Relaxed surfaces of CrFe3As4 (Pm)

Miller indices refer to the conventional cell with roughly a = 5.4 Å, b = 3.5 Å, c = 6.0 Å, beta = 90.1°. A slab's termination, or an adsorbate's site, needn't be the most stable one. Unless it was free, the lattice is the bulk crystal's, which may come from another functional.

A (101) slab with CO added as an adsorbate (32 As, 1 C, 8 Cr, 24 Fe and 1 O atoms, net moment 0.7 μB), relaxed in RPBE with the first 32 atoms held:
66
Lattice="6.8033 0 0 0 16.4968 0 0 0 21.471" pbc="T T F"
As 0 1.295 5.832
As 3.402 1.295 5.832
As 0 9.544 5.832
As 3.402 9.544 5.832
As 0 6.101 6.427
As 3.402 6.101 6.427
As 0 14.349 6.427
As 3.402 14.349 6.427
Fe 1.701 7.97 6.628
Fe 5.102 7.97 6.628
Fe 1.701 16.218 6.628
Fe 5.102 16.218 6.628
Cr 0 3.671 6.675
Cr 3.402 3.671 6.675
Cr 0 11.92 6.675
Cr 3.402 11.92 6.675
Fe 1.701 5.502 8.23
Fe 5.102 5.502 8.23
Fe 1.701 13.75 8.23
Fe 5.102 13.75 8.23
Fe 0 1.427 8.299
Fe 3.402 1.427 8.299
Fe 0 9.675 8.299
Fe 3.402 9.675 8.299
As 1.701 3.158 8.429
As 5.102 3.158 8.429
As 1.701 11.406 8.429
As 5.102 11.406 8.429
As 1.701 7.962 8.967
As 5.102 7.962 8.967
As 1.701 16.21 8.967
As 5.102 16.21 8.967
As 3.402 5.802 9.953
As 6.8 5.794 9.965
As 0.001 14.042 9.959
As 3.408 14.056 9.959
As 6.797 2.386 10.693
Fe 1.703 4.147 10.705
Fe 5.084 4.159 10.704
As 0.008 10.623 10.682
As 3.403 10.619 10.689
Fe 1.708 12.418 10.705
Fe 5.102 12.411 10.703
As 3.388 2.369 10.781
Cr 6.749 16.449 10.832
Cr 0.01 8.214 10.866
Cr 3.402 8.215 10.865
Cr 3.45 16.473 10.877
Fe 5.114 10.027 12.247
Fe 5.17 1.771 12.297
Fe 3.488 5.811 12.313
Fe 6.745 5.776 12.335
Fe 1.701 10.012 12.258
Fe 0.018 14 12.347
Fe 3.437 13.967 12.343
Fe 1.572 1.809 12.377
As 1.716 15.892 12.571
As 1.711 7.646 12.71
As 5.112 7.689 12.722
As 5.109 15.88 12.722
As 5.083 4.133 13.12
As 1.742 4.22 13.081
As 1.717 12.331 13.125
As 5.128 12.332 13.128
C 0.824 1.717 13.998
O 0.455 1.642 15.103

A (101) slab with CO added as an adsorbate (32 As, 1 C, 8 Cr, 24 Fe and 1 O atoms, net moment 1.7 μB), relaxed in RPBE with the first 32 atoms held:
66
Lattice="6.8033 0 0 0 16.4968 0 0 0 21.471" pbc="T T F"
As 1.701 4.098 5.837
As 5.102 4.098 5.837
As 1.701 12.346 5.837
As 5.102 12.346 5.837
As 1.701 7.687 6.332
As 5.102 7.687 6.332
As 1.701 15.936 6.332
As 5.102 15.936 6.332
Fe 0 5.768 6.607
Fe 3.402 5.768 6.607
Fe 0 14.017 6.607
Fe 3.402 14.017 6.607
Fe 1.701 1.791 6.741
Fe 5.102 1.791 6.741
Fe 1.701 10.039 6.741
Fe 5.102 10.039 6.741
Cr 0 0.005 8.225
Cr 3.402 0.005 8.225
Fe 1.701 4.164 8.25
Fe 5.102 4.164 8.25
Cr 0 8.253 8.225
Cr 3.402 8.253 8.225
Fe 1.701 12.412 8.25
Fe 5.102 12.412 8.25
As 0 2.419 8.303
As 3.402 2.419 8.303
As 0 10.668 8.303
As 3.402 10.668 8.303
As 0 5.803 8.967
As 3.402 5.803 8.967
As 0 14.052 8.967
As 3.402 14.052 8.967
As 5.102 7.962 9.999
As 1.7 16.212 10.009
As 5.103 16.223 10.013
As 1.701 7.981 10.062
As 1.702 3.187 10.572
As 5.101 3.167 10.569
As 1.701 11.412 10.56
As 5.103 11.451 10.57
Fe 0.012 1.406 10.73
Fe 3.389 1.404 10.73
Fe 5.102 5.539 10.745
Fe 3.439 9.676 10.719
Fe 6.766 9.676 10.718
Fe 1.701 5.563 10.827
Fe 1.699 13.799 10.795
Fe 5.105 13.815 10.789
Cr 3.406 3.676 12.319
Cr 6.799 3.677 12.317
Fe 5.103 7.944 12.334
Cr 0.013 11.958 12.31
Cr 3.389 11.958 12.309
Fe 1.699 16.252 12.362
Fe 5.104 16.256 12.365
As 3.468 6.094 12.553
As 6.737 6.094 12.553
Fe 1.7 7.923 12.564
As 0 14.385 12.584
As 3.402 14.386 12.581
As 3.484 9.569 13.111
As 6.722 9.569 13.111
As 0.003 1.317 13.19
As 3.398 1.313 13.189
C 1.701 7.613 14.315
O 1.702 7.417 15.462

A (101) slab (32 As, 8 Cr and 24 Fe atoms), relaxed in RPBE with the first 32 atoms held:
64
Lattice="6.8033 0 0 0 16.4968 0 0 0 21.471" pbc="T T F"
As 0 1.295 5.832
As 3.402 1.295 5.832
As 0 9.544 5.832
As 3.402 9.544 5.832
As 0 6.101 6.427
As 3.402 6.101 6.427
As 0 14.349 6.427
As 3.402 14.349 6.427
Fe 1.701 7.97 6.628
Fe 5.102 7.97 6.628
Fe 1.701 16.218 6.628
Fe 5.102 16.218 6.628
Cr 0 3.671 6.675
Cr 3.402 3.671 6.675
Cr 0 11.92 6.675
Cr 3.402 11.92 6.675
Fe 1.701 5.502 8.23
Fe 5.102 5.502 8.23
Fe 1.701 13.75 8.23
Fe 5.102 13.75 8.23
Fe 0 1.427 8.299
Fe 3.402 1.427 8.299
Fe 0 9.675 8.299
Fe 3.402 9.675 8.299
As 1.701 3.158 8.429
As 5.102 3.158 8.429
As 1.701 11.406 8.429
As 5.102 11.406 8.429
As 1.701 7.962 8.967
As 5.102 7.962 8.967
As 1.701 16.21 8.967
As 5.102 16.21 8.967
As 0 5.799 9.961
As 3.402 5.802 9.959
As 0 14.049 9.96
As 3.402 14.048 9.96
As 0 2.374 10.677
As 3.402 2.366 10.7
Fe 1.705 4.167 10.704
Fe 5.098 4.166 10.705
As 0 10.618 10.689
As 3.402 10.618 10.688
Fe 1.7 12.415 10.705
Fe 5.103 12.415 10.705
Cr 0.001 8.207 10.874
Cr 3.401 8.207 10.874
Cr 3.404 16.454 10.875
Cr 6.8 16.457 10.873
Fe 1.681 1.765 12.26
Fe 5.122 1.766 12.261
Fe 0.002 5.749 12.344
Fe 3.402 5.742 12.346
Fe 1.703 10.015 12.259
Fe 5.101 10.014 12.259
Fe 0.002 13.991 12.344
Fe 3.403 13.997 12.345
As 1.701 7.654 12.72
As 5.102 7.654 12.72
As 1.697 15.902 12.718
As 5.107 15.902 12.721
As 1.697 4.092 13.122
As 5.108 4.093 13.123
As 1.703 12.34 13.123
As 5.103 12.34 13.123
